Relaxed point defects in LaPr3Ga4O12 (Pm)

Each is one defect in a periodic cell, named by the atoms that it adds and removes. Nearby atoms may have rearranged, and its site needn't be the most stable one. Unless it was free, the lattice is the bulk crystal's, which may come from another functional.

One O vacancy (Ga16La4O47Pr12, charge +2), loosely relaxed in r2SCAN:
79
Lattice="-10.9791 0 0.0022 -5.4865 7.7648 -5.5011 -5.4865 -7.7648 -5.5011" pbc="T T T"
O -20.474 -1.616 -9.632
O -14.986 -1.645 -9.641
O -14.937 1.636 -9.615
O -20.46 1.754 -9.547
O -11.488 -0.055 -8.507
O -16.897 0.001 -8.476
Ga -11.022 -1.962 -8.435
Ga -16.516 -1.941 -8.423
Ga -11.07 1.758 -8.42
Ga -16.488 1.933 -8.432
Pr -8.3 -0.006 -8.256
Pr -13.855 -0.053 -8.239
O -18.034 -2.258 -7.194
O -12.564 -2.27 -7.22
O -18.019 2.223 -7.206
O -12.45 2.363 -7.211
O -15.306 -1.647 -6.871
O -9.806 -1.631 -6.893
O -15.249 1.645 -6.908
O -9.835 1.739 -6.914
Pr -16.552 -3.884 -5.945
Pr -11.065 -3.885 -5.893
O -7.901 -0.002 -5.766
Pr -16.549 3.88 -5.844
Ga -13.77 -5.806 -5.673
Ga -8.273 -5.816 -5.667
Ga -13.77 -1.963 -5.673
Ga -8.273 -1.954 -5.667
O -13.379 -0.006 -5.738
Ga -13.761 1.947 -5.665
Ga -8.277 1.956 -5.681
Pr -11.059 3.881 -5.69
Ga -13.761 5.814 -5.665
Ga -8.279 5.802 -5.682
O -14.179 -3.885 -5.575
O -8.689 -3.885 -5.593
La -16.494 0.039 -5.553
O -14.174 3.88 -5.586
O -8.683 3.879 -5.608
La -10.977 -0.016 -5.515
O -12.222 -5.509 -4.469
O -12.224 -2.261 -4.468
O -6.749 2.274 -4.474
O -6.751 5.486 -4.474
O -6.685 -5.422 -4.416
O -6.688 -2.348 -4.414
O -12.269 2.238 -4.43
O -12.269 5.522 -4.429
O -9.452 -1.641 -4.114
O -14.986 1.611 -4.13
O -9.499 1.639 -4.139
O -14.977 -1.756 -4.049
Pr -13.574 -3.885 -3.122
Pr -8.294 -3.886 -3.093
Pr -13.746 3.881 -3.083
Pr -8.218 3.879 -3.127
O -11.411 -0.005 -2.974
O -6.002 0.051 -3.004
O -10.681 -3.885 -2.853
Ga -11.002 -1.938 -2.931
Ga -5.585 -1.763 -2.919
Ga -11.03 1.937 -2.922
Ga -5.535 1.957 -2.934
O -10.621 3.88 -2.916
O -5.127 3.88 -2.856
Pr -2.814 -0.002 -2.756
Pr -8.369 0.05 -2.737
O -6.964 -2.368 -1.71
O -12.532 -2.229 -1.704
O -12.549 2.253 -1.694
O -7.078 2.266 -1.719
O -4.349 -1.746 -1.415
O -9.762 -1.65 -1.407
O -9.822 1.642 -1.367
O -4.321 1.626 -1.391
O -2.415 -0.004 -0.266
O -7.892 0.002 -0.237
La -11.01 -0.047 -0.053
La -5.491 0.01 -0.014

One La vacancy (Ga16La3O48Pr12, charge -3), loosely relaxed in r2SCAN:
79
Lattice="-10.9791 0 0.0022 -5.4865 7.7648 -5.5011 -5.4865 -7.7648 -5.5011" pbc="T T T"
O -14.972 -1.643 -9.585
O -14.974 1.641 -9.586
O -20.359 -1.768 -9.532
O -20.357 1.768 -9.531
Ga -11.019 -1.91 -8.509
O -16.976 0 -8.488
Ga -11.018 1.91 -8.51
Ga -16.521 -1.949 -8.428
Ga -16.521 1.949 -8.428
Pr -13.751 0.002 -8.303
O -11.392 0 -8.31
Pr -8.385 0.002 -8.306
O -18.03 -2.312 -7.215
O -12.552 -2.275 -7.219
O -18.032 2.313 -7.217
O -12.551 2.274 -7.218
O -9.799 -1.672 -6.878
O -15.305 -1.622 -6.876
O -15.307 1.623 -6.875
O -9.801 1.672 -6.876
Pr -16.553 -3.973 -5.877
Pr -11.058 -3.879 -5.902
Pr -11.058 3.882 -5.902
Pr -16.555 3.968 -5.877
O -13.36 -0.001 -5.808
O -7.859 0 -5.841
Ga -13.812 -5.85 -5.653
Ga -8.259 -1.952 -5.686
Ga -13.761 -1.934 -5.675
Ga -13.761 1.932 -5.675
Ga -8.259 1.952 -5.686
Ga -13.813 5.848 -5.652
Ga -8.227 -5.852 -5.641
O -14.187 -3.854 -5.603
O -8.693 -3.895 -5.585
La -10.966 -0.002 -5.581
O -14.187 3.853 -5.603
O -8.693 3.895 -5.584
Ga -8.228 5.852 -5.642
La -5.492 0.004 -5.502
O -12.213 -5.487 -4.494
O -12.217 -2.272 -4.477
O -6.705 -2.27 -4.499
O -12.215 2.272 -4.478
O -6.703 2.271 -4.5
O -12.216 5.486 -4.491
O -6.801 -5.412 -4.402
O -6.803 5.411 -4.401
O -14.928 -1.586 -4.086
O -9.443 -1.624 -4.138
O -14.926 1.585 -4.085
O -9.444 1.624 -4.138
Pr -13.736 -3.882 -3.143
Pr -8.255 -3.846 -3.085
O -11.416 0 -3.118
Pr -8.257 3.839 -3.083
Pr -13.734 3.879 -3.142
O -5.999 -0.001 -2.987
O -10.633 -3.879 -2.863
O -5.117 -3.867 -2.855
Ga -11.012 -1.911 -2.912
Ga -5.529 -1.934 -2.933
Ga -11.011 1.91 -2.912
Ga -5.528 1.933 -2.933
O -10.635 3.879 -2.863
O -5.117 3.866 -2.855
Pr -8.412 0.003 -2.632
Pr -2.756 -0.001 -2.619
O -12.575 -2.251 -1.734
O -7.048 -2.259 -1.708
O -12.576 2.248 -1.734
O -7.046 2.259 -1.707
O -9.721 -1.752 -1.465
O -9.723 1.751 -1.463
O -4.323 -1.662 -1.377
O -4.326 1.661 -1.374
O -7.85 -0.001 -0.196
O -2.565 0 -0.192
La -5.444 -0.005 -0.008

One La vacancy (Ga16La3O48Pr12, charge -2, atomic moments summing to 0.9 μB), loosely relaxed in r2SCAN:
79
Lattice="-10.9791 0 0.0022 -5.4865 7.7648 -5.5011 -5.4865 -7.7648 -5.5011" pbc="T T T"
O -14.97 -1.632 -9.598
O -14.968 1.63 -9.598
O -20.361 -1.772 -9.532
O -20.358 1.773 -9.531
Ga -11.018 -1.905 -8.507
O -16.975 0 -8.491
Ga -11.018 1.904 -8.508
Ga -16.517 -1.945 -8.425
Ga -16.516 1.944 -8.426
Pr -13.746 0 -8.283
O -11.389 0 -8.304
Pr -8.389 -0.001 -8.298
O -18.023 -2.31 -7.212
O -12.549 -2.271 -7.217
O -18.025 2.309 -7.214
O -12.549 2.27 -7.217
O -9.799 -1.674 -6.875
O -15.299 -1.624 -6.883
O -15.3 1.624 -6.882
O -9.8 1.674 -6.875
Pr -16.557 -3.96 -5.875
Pr -11.058 -3.872 -5.902
Pr -11.06 3.87 -5.903
Pr -16.559 3.957 -5.873
O -13.365 0 -5.794
O -7.863 -0.001 -5.828
Ga -8.262 -1.952 -5.684
Ga -13.762 -1.936 -5.678
Ga -13.761 1.936 -5.678
Ga -8.262 1.951 -5.685
Ga -13.806 -5.85 -5.641
Ga -8.227 -5.836 -5.649
O -14.184 -3.863 -5.61
O -8.693 -3.895 -5.59
La -10.97 -0.001 -5.582
O -14.185 3.862 -5.609
O -8.694 3.893 -5.588
Ga -13.806 5.849 -5.64
Ga -8.228 5.834 -5.649
La -16.471 0.003 -5.514
O -12.208 -5.486 -4.489
O -12.223 -2.28 -4.475
O -6.711 -2.268 -4.494
O -12.222 2.279 -4.475
O -6.711 2.266 -4.494
O -12.209 5.484 -4.488
O -6.798 -5.419 -4.406
O -6.801 5.418 -4.404
O -14.936 -1.597 -4.095
O -9.444 -1.63 -4.126
O -14.934 1.597 -4.093
O -9.444 1.63 -4.126
Pr -13.741 -3.883 -3.13
Pr -8.241 -3.855 -3.089
O -11.416 0 -3.112
Pr -8.242 3.85 -3.088
Pr -13.741 3.883 -3.129
O -5.987 0 -2.99
O -10.616 -3.872 -2.856
O -5.128 -3.861 -2.851
Ga -11.026 -1.91 -2.926
Ga -5.529 -1.932 -2.937
Ga -11.025 1.909 -2.926
Ga -5.529 1.931 -2.937
O -10.617 3.871 -2.856
O -5.128 3.86 -2.85
Pr -8.39 0.004 -2.658
Pr -2.755 -0.001 -2.665
O -12.571 -2.247 -1.731
O -7.058 -2.239 -1.705
O -12.571 2.245 -1.732
O -7.057 2.239 -1.705
O -9.735 -1.738 -1.456
O -9.735 1.739 -1.456
O -4.317 -1.638 -1.378
O -4.317 1.636 -1.378
O -7.868 0 -0.199
O -2.538 -0.001 -0.197
La -5.48 0 -0.001

One Pr vacancy (Ga16La4O48Pr11, charge -3), loosely relaxed in r2SCAN:
79
Lattice="-10.9791 0 0.0022 -5.4865 7.7648 -5.5011 -5.4865 -7.7648 -5.5011" pbc="T T T"
La -21.861 0.007 -10.92
La -16.535 -0.001 -10.909
O -20.55 -1.761 -9.721
O -20.546 1.769 -9.72
O -14.944 -1.665 -9.607
O -14.944 1.672 -9.608
Ga -16.544 -1.916 -8.397
Ga -10.972 -1.911 -8.413
O -16.713 0.003 -8.443
O -11.463 0.004 -8.447
Ga -16.545 1.923 -8.397
Ga -10.972 1.918 -8.415
Pr -13.867 0.002 -8.221
O -12.562 -2.262 -7.24
O -12.563 2.268 -7.241
O -17.971 -2.337 -7.144
O -17.973 2.345 -7.146
O -9.895 -1.776 -6.796
O -15.28 -1.64 -6.845
O -15.279 1.646 -6.845
O -9.898 1.784 -6.795
Pr -11.048 -3.879 -5.901
Pr -11.049 3.889 -5.899
Pr -16.521 -3.924 -5.837
O -13.318 0.003 -5.752
Pr -16.523 3.924 -5.838
Ga -13.765 -5.847 -5.663
Ga -8.268 -5.824 -5.673
Ga -13.748 -1.945 -5.668
Ga -8.271 -1.913 -5.748
Ga -8.271 1.92 -5.749
Ga -13.747 1.951 -5.668
Ga -8.269 5.83 -5.672
Ga -13.766 5.853 -5.662
O -14.145 -3.881 -5.618
O -8.685 -3.895 -5.605
La -16.535 0.004 -5.58
La -10.914 0.005 -5.594
O -14.149 3.887 -5.617
O -8.685 3.901 -5.604
O -7.917 0.003 -5.537
O -12.208 -5.504 -4.48
O -6.755 -5.488 -4.459
O -12.23 -2.315 -4.471
O -6.731 -2.279 -4.469
O -12.23 2.322 -4.472
O -6.731 2.286 -4.469
O -12.212 5.51 -4.477
O -6.754 5.495 -4.459
O -9.473 -1.672 -4.112
O -14.937 -1.628 -4.098
O -14.935 1.632 -4.098
O -9.471 1.679 -4.111
Pr -13.719 -3.962 -3.119
Pr -8.235 -3.876 -3.138
O -11.453 0.004 -3.075
Pr -8.238 3.884 -3.139
Pr -13.716 3.967 -3.12
O -5.95 0.003 -3.043
O -5.109 -3.85 -2.853
Ga -11.031 -1.946 -2.944
Ga -5.526 -1.927 -2.93
Ga -5.524 1.932 -2.931
Ga -11.031 1.953 -2.944
O -5.109 3.856 -2.854
O -10.602 -3.89 -2.83
Pr -8.33 0.003 -2.811
O -10.602 3.897 -2.829
Pr -2.832 0.003 -2.708
O -12.578 -2.254 -1.74
O -7.066 -2.261 -1.722
O -12.581 2.261 -1.743
O -7.065 2.268 -1.723
O -9.82 -1.617 -1.414
O -4.339 -1.586 -1.352
O -9.82 1.624 -1.416
O -4.342 1.592 -1.35
O -7.897 0.003 -0.37
O -2.343 0.002 -0.237

One Pr vacancy (Ga16La4O48Pr11, charge -2, atomic moments summing to 0.9 μB), loosely relaxed in r2SCAN:
79
Lattice="-10.9791 0 0.0022 -5.4865 7.7648 -5.5011 -5.4865 -7.7648 -5.5011" pbc="T T T"
La -21.884 0.004 -10.945
La -16.533 0.005 -10.95
O -20.53 -1.748 -9.707
O -20.53 1.756 -9.707
O -14.955 -1.643 -9.612
O -14.954 1.649 -9.611
Ga -16.546 -1.933 -8.405
Ga -10.975 -1.909 -8.402
O -16.74 0.003 -8.438
O -11.447 0.004 -8.443
Ga -16.547 1.94 -8.405
Ga -10.975 1.916 -8.402
Pr -13.834 0.004 -8.22
O -12.567 -2.264 -7.238
O -12.569 2.27 -7.239
O -17.974 -2.33 -7.147
O -17.976 2.338 -7.147
O -15.28 -1.632 -6.86
O -15.282 1.638 -6.858
O -9.896 -1.779 -6.793
O -9.896 1.786 -6.792
Pr -11.043 -3.879 -5.891
Pr -11.043 3.882 -5.892
Pr -16.539 -3.913 -5.841
O -13.319 0.003 -5.753
Pr -16.539 3.921 -5.842
Ga -13.754 -5.848 -5.674
Ga -8.269 -5.828 -5.678
Ga -13.75 -1.941 -5.667
Ga -8.271 -1.909 -5.746
Ga -13.75 1.947 -5.667
Ga -8.271 1.916 -5.745
Ga -8.27 5.832 -5.678
Ga -13.753 5.855 -5.674
O -14.164 -3.888 -5.61
O -8.677 -3.902 -5.598
La -10.914 0.005 -5.58
La -5.557 0.001 -5.567
O -14.164 3.895 -5.609
O -8.677 3.908 -5.598
O -7.921 0.004 -5.533
O -12.214 -5.506 -4.477
O -6.746 -5.51 -4.457
O -12.237 -2.314 -4.469
O -6.736 -2.277 -4.467
O -12.237 2.321 -4.469
O -6.733 2.282 -4.468
O -12.214 5.514 -4.477
O -6.747 5.517 -4.455
O -9.474 -1.676 -4.11
O -14.942 -1.628 -4.108
O -14.942 1.635 -4.108
O -9.472 1.683 -4.108
Pr -13.715 -3.95 -3.114
Pr -8.234 -3.868 -3.139
O -11.448 0.003 -3.061
Pr -8.234 3.873 -3.139
Pr -13.714 3.957 -3.113
O -5.944 0.003 -3.029
O -5.111 -3.86 -2.861
Ga -11.029 -1.946 -2.942
Ga -5.524 -1.931 -2.936
Ga -5.524 1.937 -2.934
Ga -11.029 1.952 -2.943
O -5.111 3.866 -2.861
O -10.6 -3.891 -2.835
Pr -8.327 0.004 -2.821
O -10.6 3.896 -2.834
Pr -2.83 0.003 -2.725
O -12.572 -2.251 -1.735
O -7.058 -2.266 -1.718
O -12.573 2.257 -1.736
O -7.059 2.273 -1.719
O -9.818 -1.622 -1.405
O -4.336 -1.595 -1.36
O -9.819 1.629 -1.404
O -4.336 1.601 -1.36
O -7.891 0.004 -0.369
O -2.354 0.002 -0.243

One Ga vacancy (Ga15La4O48Pr12, charge -3), loosely relaxed in r2SCAN:
79
Lattice="-10.9791 0 0.0022 -5.4865 7.7648 -5.5011 -5.4865 -7.7648 -5.5011" pbc="T T T"
O -20.372 -1.588 -9.558
O -14.939 -1.607 -9.608
O -20.417 1.625 -9.589
O -14.919 1.578 -9.597
O -11.494 -0.021 -8.567
O -16.95 -0.039 -8.516
Ga -16.481 1.919 -8.487
Ga -11.073 1.927 -8.457
Ga -16.504 -1.945 -8.425
Ga -11.017 -1.944 -8.428
Pr -13.829 -0.042 -8.155
Pr -8.344 0.13 -8.021
O -17.963 2.192 -7.35
O -12.63 -2.303 -7.273
O -12.64 2.256 -7.263
O -18.059 -2.291 -7.217
O -15.314 1.599 -6.851
O -9.968 1.666 -6.945
O -15.345 -1.585 -6.825
O -9.882 -1.617 -6.845
Pr -16.507 -3.845 -5.862
Pr -11.143 -3.841 -5.884
Pr -16.689 3.771 -5.944
Pr -10.915 3.809 -5.895
Ga -13.766 -5.818 -5.67
Ga -8.276 -5.82 -5.67
Ga -8.305 -2.005 -5.666
Ga -13.775 -1.935 -5.659
O -7.96 -0.144 -5.662
O -13.294 0.002 -5.729
Ga -13.765 1.947 -5.667
O -8.611 4.018 -5.693
Ga -13.759 5.805 -5.676
Ga -8.252 5.871 -5.674
O -8.764 -3.897 -5.561
O -14.269 3.882 -5.601
O -14.172 -3.879 -5.502
La -5.665 0.09 -5.492
La -16.406 7.722 -5.498
La -11.032 7.727 -5.518
La -10.849 0.124 -5.441
O -12.176 -5.542 -4.558
O -6.729 -5.455 -4.499
O -12.244 -2.262 -4.456
O -12.207 2.312 -4.496
O -12.183 5.447 -4.512
O -6.661 5.475 -4.508
O -6.757 -2.321 -4.444
O -6.571 2.227 -4.413
O -14.983 -1.608 -4.117
O -9.489 -1.641 -4.076
O -14.864 1.641 -4.054
O -9.553 1.688 -3.985
Pr -8.207 3.749 -3.345
Pr -13.709 3.92 -3.178
Pr -8.245 -3.86 -3.087
Pr -13.727 -3.952 -3.029
O -5.958 -0.014 -2.975
O -10.595 -3.893 -2.897
O -5.112 -3.872 -2.855
Ga -11.021 -1.944 -2.927
Ga -5.532 -1.944 -2.93
O -11.452 0.012 -2.927
Ga -11.049 1.976 -2.871
Ga -5.474 1.96 -2.903
Pr -2.824 -0.029 -2.76
Pr -8.326 0.063 -2.809
O -10.575 3.92 -2.814
O -5.063 3.902 -2.768
O -12.539 -2.253 -1.752
O -7.041 -2.296 -1.701
O -12.591 2.319 -1.726
O -7.101 2.265 -1.746
O -9.792 -1.638 -1.39
O -4.31 -1.586 -1.401
O -4.333 1.591 -1.349
O -9.867 1.681 -1.286
O -7.894 -0.004 -0.337
O -2.335 0.01 -0.285

One Ga vacancy (Ga15La4O48Pr12, charge -2, atomic moments summing to 0.9 μB), loosely relaxed in r2SCAN:
79
Lattice="-10.9791 0 0.0022 -5.4865 7.7648 -5.5011 -5.4865 -7.7648 -5.5011" pbc="T T T"
O -20.382 -1.597 -9.565
O -14.939 -1.627 -9.618
O -20.413 1.627 -9.587
O -14.919 1.577 -9.601
O -11.477 -0.016 -8.558
O -16.944 -0.031 -8.516
Ga -16.474 1.914 -8.49
Ga -11.066 1.936 -8.47
Ga -16.505 -1.946 -8.423
Ga -11.017 -1.946 -8.428
Pr -13.816 -0.041 -8.16
Pr -8.346 0.104 -8.041
O -12.626 -2.296 -7.271
O -17.976 2.194 -7.337
O -12.618 2.257 -7.251
O -18.06 -2.28 -7.215
O -9.87 -1.617 -6.85
O -15.312 1.61 -6.863
O -9.956 1.667 -6.945
O -15.34 -1.582 -6.835
Pr -16.509 -3.846 -5.863
Pr -11.142 -3.84 -5.884
Pr -16.662 3.789 -5.929
Pr -10.945 3.805 -5.888
Ga -13.766 -5.817 -5.669
Ga -8.276 -5.818 -5.673
Ga -8.305 -2.011 -5.665
Ga -13.775 -1.93 -5.662
O -7.971 -0.135 -5.654
O -13.3 0.005 -5.732
Ga -13.765 1.946 -5.667
O -8.619 4.009 -5.704
Ga -13.756 5.806 -5.675
Ga -8.239 5.878 -5.678
O -8.763 -3.897 -5.562
O -14.255 3.88 -5.603
O -14.166 -3.877 -5.51
La -5.658 0.085 -5.492
La -16.406 7.727 -5.503
La -10.852 0.119 -5.431
O -12.179 -5.539 -4.541
O -6.731 -5.455 -4.495
O -12.241 -2.254 -4.457
O -12.218 2.304 -4.484
O -12.185 5.455 -4.505
O -6.675 5.475 -4.501
O -6.757 -2.318 -4.445
O -6.579 2.231 -4.423
O -9.489 -1.653 -4.078
O -14.983 -1.61 -4.118
O -14.887 1.637 -4.07
O -9.552 1.691 -3.987
Pr -8.213 3.75 -3.32
Pr -13.712 3.919 -3.17
Pr -8.243 -3.863 -3.085
Pr -13.729 -3.933 -3.045
O -5.953 -0.014 -2.971
O -10.609 -3.899 -2.887
O -5.111 -3.872 -2.856
Ga -11.025 -1.941 -2.925
Ga -5.533 -1.947 -2.931
O -11.447 0.011 -2.928
Ga -11.049 1.975 -2.869
Ga -5.481 1.959 -2.898
Pr -2.821 -0.023 -2.765
Pr -8.329 0.065 -2.812
O -10.582 3.918 -2.814
O -5.071 3.9 -2.774
O -12.537 -2.251 -1.745
O -7.038 -2.297 -1.699
O -12.59 2.316 -1.723
O -7.097 2.264 -1.741
O -9.792 -1.647 -1.392
O -4.304 -1.604 -1.397
O -4.332 1.592 -1.355
O -9.863 1.681 -1.289
O -7.897 -0.003 -0.332
O -2.34 0.01 -0.28
La -5.548 -0.037 -0.026

One interstitial O atom (Ga16La4O49Pr12, charge -2), loosely relaxed in r2SCAN:
81
Lattice="-10.9791 0 0.0022 -5.4865 7.7648 -5.5011 -5.4865 -7.7648 -5.5011" pbc="T T T"
O -9.87 1.457 -9.884
O -20.484 -1.68 -9.638
O -14.969 -1.667 -9.59
O -14.8 1.612 -9.485
O -18.703 2.04 -9.061
Ga -16.676 1.962 -8.574
Ga -11.053 1.898 -8.469
Ga -16.531 -1.96 -8.391
Ga -11.05 -1.936 -8.429
O -16.923 -0.018 -8.436
O -11.5 -0.041 -8.421
Pr -8.379 -0.004 -8.303
Pr -13.85 -0.028 -8.171
O -18.075 -2.282 -7.216
O -12.609 -2.278 -7.202
O -12.505 2.238 -7.172
O -9.843 -1.629 -6.872
O -15.212 1.619 -6.878
O -9.772 1.642 -6.937
O -17.782 2.293 -6.881
O -15.323 -1.659 -6.833
Pr -11.077 -3.76 -5.904
Pr -11.103 3.858 -5.876
Pr -16.487 -3.972 -5.786
O -7.902 -0.01 -5.771
Pr -16.485 3.862 -5.776
Ga -8.268 -1.955 -5.67
O -13.355 -0.02 -5.673
Ga -13.76 1.926 -5.661
Ga -8.253 1.945 -5.671
Ga -13.746 5.82 -5.659
Ga -8.316 -5.826 -5.636
O -8.734 -3.886 -5.622
Ga -13.788 -1.973 -5.628
La -16.512 0.081 -5.585
O -14.109 3.874 -5.587
O -8.724 3.882 -5.627
Ga -8.264 5.812 -5.621
Ga -13.625 -5.83 -5.471
O -14.122 -3.915 -5.483
La -10.965 0.019 -5.513
La -10.892 7.694 -5.537
O -11.501 -5.731 -5.031
O -6.75 -2.311 -4.479
O -6.834 -5.434 -4.434
O -12.252 -2.223 -4.409
O -12.244 2.247 -4.423
O -6.788 2.276 -4.353
O -6.77 5.447 -4.421
O -12.232 5.468 -4.441
O -9.503 1.634 -4.17
O -14.987 -1.633 -4.113
O -9.472 -1.623 -4.125
O -15.002 1.654 -4.145
Pr -8.277 -3.935 -3.104
Pr -13.717 3.842 -3.06
Pr -8.267 3.848 -3.088
Ga -5.566 -1.946 -2.963
O -11.416 -0.006 -2.958
O -5.953 -0.015 -2.98
O -10.655 -3.901 -2.883
O -5.167 -3.909 -2.873
Pr -13.801 -3.719 -2.86
Ga -10.992 -1.962 -2.926
Ga -11.007 1.94 -2.907
Ga -5.551 1.939 -2.878
Pr -2.821 0.009 -2.787
O -10.628 3.874 -2.807
O -5.107 3.889 -2.842
Pr -8.325 0.054 -2.697
O -7.138 2.256 -1.759
O -7.026 -2.273 -1.691
O -12.512 2.231 -1.658
O -12.443 -2.21 -1.601
O -4.234 -1.723 -1.457
O -9.755 1.627 -1.453
O -4.201 1.576 -1.5
O -9.736 -1.66 -1.417
O -7.851 -0.019 -0.206
O -2.453 -0.025 -0.248
La -11.044 -0.045 -0.125

One interstitial O atom (Ga16La4O49Pr12, charge -1, atomic moments summing to 0.9 μB), loosely relaxed in r2SCAN:
81
Lattice="-10.9791 0 0.0022 -5.4865 7.7648 -5.5011 -5.4865 -7.7648 -5.5011" pbc="T T T"
O -9.827 1.406 -9.804
O -20.47 -1.664 -9.622
O -14.969 -1.682 -9.594
O -14.651 1.63 -9.408
O -18.636 2.035 -9.437
Ga -11.073 1.899 -8.466
Ga -16.526 -1.949 -8.403
Ga -11.039 -1.937 -8.431
O -16.887 -0.006 -8.44
O -11.506 -0.047 -8.401
Ga -16.415 1.946 -8.377
Pr -8.325 0.026 -8.328
Pr -13.829 -0.086 -8.14
O -18.07 -2.273 -7.221
O -12.608 -2.291 -7.201
O -12.516 2.231 -7.166
O -9.737 1.651 -6.978
O -17.883 2.321 -7.045
O -9.844 -1.647 -6.874
O -15.334 -1.657 -6.828
O -15.258 1.592 -6.81
Pr -16.573 -3.89 -5.852
Pr -11.066 -3.783 -5.927
Pr -11.094 3.871 -5.865
O -7.899 -0.003 -5.782
Pr -16.515 3.873 -5.788
Ga -13.869 -5.837 -5.664
Ga -8.286 -1.943 -5.684
O -13.358 -0.033 -5.667
Ga -8.253 1.939 -5.681
Ga -13.764 5.823 -5.671
Ga -8.294 -5.828 -5.624
O -8.705 -3.879 -5.616
Ga -13.794 -1.991 -5.62
Ga -13.757 1.925 -5.642
O -14.139 3.874 -5.576
O -8.71 3.87 -5.619
Ga -8.28 5.804 -5.639
O -14.24 -3.898 -5.548
La -10.971 0.026 -5.535
La -5.531 0.009 -5.507
La -10.961 7.715 -5.517
O -11.341 -5.651 -4.716
O -6.755 -5.436 -4.49
O -6.752 -2.249 -4.471
O -12.256 -2.311 -4.414
O -12.239 2.26 -4.446
O -6.778 2.251 -4.383
O -12.236 5.5 -4.45
O -6.769 5.469 -4.435
O -9.501 1.625 -4.167
O -14.982 -1.628 -4.089
O -9.487 -1.627 -4.136
O -14.98 1.647 -4.098
Pr -8.209 -3.911 -3.12
Pr -13.73 3.863 -3.087
Pr -8.264 3.852 -3.097
O -11.438 -0.015 -2.995
O -5.176 -3.903 -2.854
Pr -13.8 -3.791 -2.914
Ga -11.005 -1.972 -2.921
Ga -5.549 -1.95 -2.93
O -5.951 -0.006 -2.949
Ga -11.032 1.934 -2.933
Ga -5.548 1.936 -2.873
O -5.124 3.882 -2.858
O -10.548 -3.875 -2.75
O -10.632 3.871 -2.836
Pr -8.331 -0.001 -2.736
Pr -2.832 0.01 -2.747
O -7.039 -2.267 -1.692
O -12.551 2.225 -1.7
O -7.098 2.283 -1.666
O -12.494 -2.232 -1.64
O -9.794 1.606 -1.462
O -4.274 -1.714 -1.416
O -9.768 -1.617 -1.4
O -4.274 1.608 -1.401
O -7.866 -0.014 -0.266
O -2.46 -0.026 -0.259
La -0.09 -0.057 -0.084

One interstitial La atom (Ga16La5O48Pr12, charge +3), loosely relaxed in r2SCAN:
81
Lattice="-10.9791 0 0.0022 -5.4865 7.7648 -5.5011 -5.4865 -7.7648 -5.5011" pbc="T T T"
O -14.878 -1.745 -9.645
O -14.876 1.747 -9.643
O -20.409 -1.541 -9.514
O -20.408 1.545 -9.513
Pr -18.43 0.002 -9.326
O -16.381 0.001 -8.508
Ga -16.411 -1.973 -8.414
Ga -11.158 -2.037 -8.44
O -11.479 0.002 -8.4
Ga -16.411 1.975 -8.414
Ga -11.159 2.04 -8.44
Pr -13.884 0.001 -8.168
La -9.313 0.002 -7.489
O -18.188 -1.916 -7.297
O -18.19 1.918 -7.299
O -12.676 -2.278 -7.245
O -12.677 2.28 -7.245
O -15.348 -1.711 -6.816
O -15.349 1.713 -6.814
O -10.096 -1.841 -6.633
O -10.098 1.844 -6.632
Pr -11.097 -3.896 -5.864
Pr -11.098 3.899 -5.865
Ga -13.781 -5.748 -5.802
Pr -16.521 -3.851 -5.816
Pr -16.521 3.854 -5.816
Ga -13.782 5.751 -5.801
Ga -8.227 -5.773 -5.705
O -8.664 -3.861 -5.658
O -13.472 0.001 -5.69
O -8.664 3.864 -5.659
Ga -8.227 5.775 -5.705
Ga -13.805 -1.983 -5.643
Ga -8.311 -1.99 -5.58
Ga -13.805 1.985 -5.643
Ga -8.311 1.992 -5.58
La -5.546 -7.763 -5.501
O -14.164 -3.912 -5.493
La -5.578 0 -5.542
O -14.165 3.914 -5.494
O -8.097 0.001 -5.438
La -11.236 0.001 -5.164
O -12.181 -5.641 -4.51
O -6.702 -5.515 -4.514
O -6.759 -2.253 -4.484
O -6.758 2.256 -4.486
O -6.703 5.518 -4.513
O -12.183 5.643 -4.509
O -12.267 -2.23 -4.426
O -12.265 2.233 -4.427
O -15.018 -1.646 -4.141
O -15.016 1.649 -4.139
O -9.506 -1.729 -3.996
O -9.505 1.732 -3.995
Pr -8.297 -3.889 -3.158
Pr -8.297 3.892 -3.158
Pr -13.738 -3.95 -3.048
Ga -5.55 -1.964 -2.961
O -5.915 0.002 -2.951
Ga -5.55 1.967 -2.961
Pr -13.74 3.953 -3.048
O -5.134 -3.892 -2.893
O -5.134 3.895 -2.895
O -10.694 -3.919 -2.803
Ga -11.051 -1.998 -2.847
O -11.456 0.001 -2.85
Pr -8.32 0.001 -2.831
Pr -2.887 0.001 -2.829
Ga -11.051 2 -2.847
O -10.694 3.921 -2.803
O -7.069 -2.329 -1.754
O -7.07 2.332 -1.755
O -12.547 -2.326 -1.693
O -12.548 2.328 -1.694
O -4.273 -1.724 -1.45
O -4.275 1.727 -1.448
O -9.859 -1.665 -1.311
O -9.86 1.668 -1.31
O -7.805 0.001 -0.495
O -2.495 0.001 -0.321
La -5.138 0.002 -0.237
